Relaxed crystal structures

NdSb (P4/mmm), no spin, relaxed in r2SCAN:
{"group": "P4/mmm", "cell": {"a": 4.131, "c": 3.399}, "sites": [["Nd", "1a", 0, 0, 0], ["Sb", "1d", 0.5, 0.5, 0.5]]}

PuIn (P4/mmm), relaxed in r2SCAN:
{"group": "P4/mmm", "cell": {"a": 3.256, "c": 4.898}, "sites": [["Pu", "1a", 0, 0, 0], ["In", "1d", 0.5, 0.5, 0.5]]}

NpSb (P4/mmm), relaxed in r2SCAN:
{"group": "P4/mmm", "cell": {"a": 4.025, "c": 3.463}, "sites": [["Np", "1a", 0, 0, 0], ["Sb", "1d", 0.5, 0.5, 0.5]]}
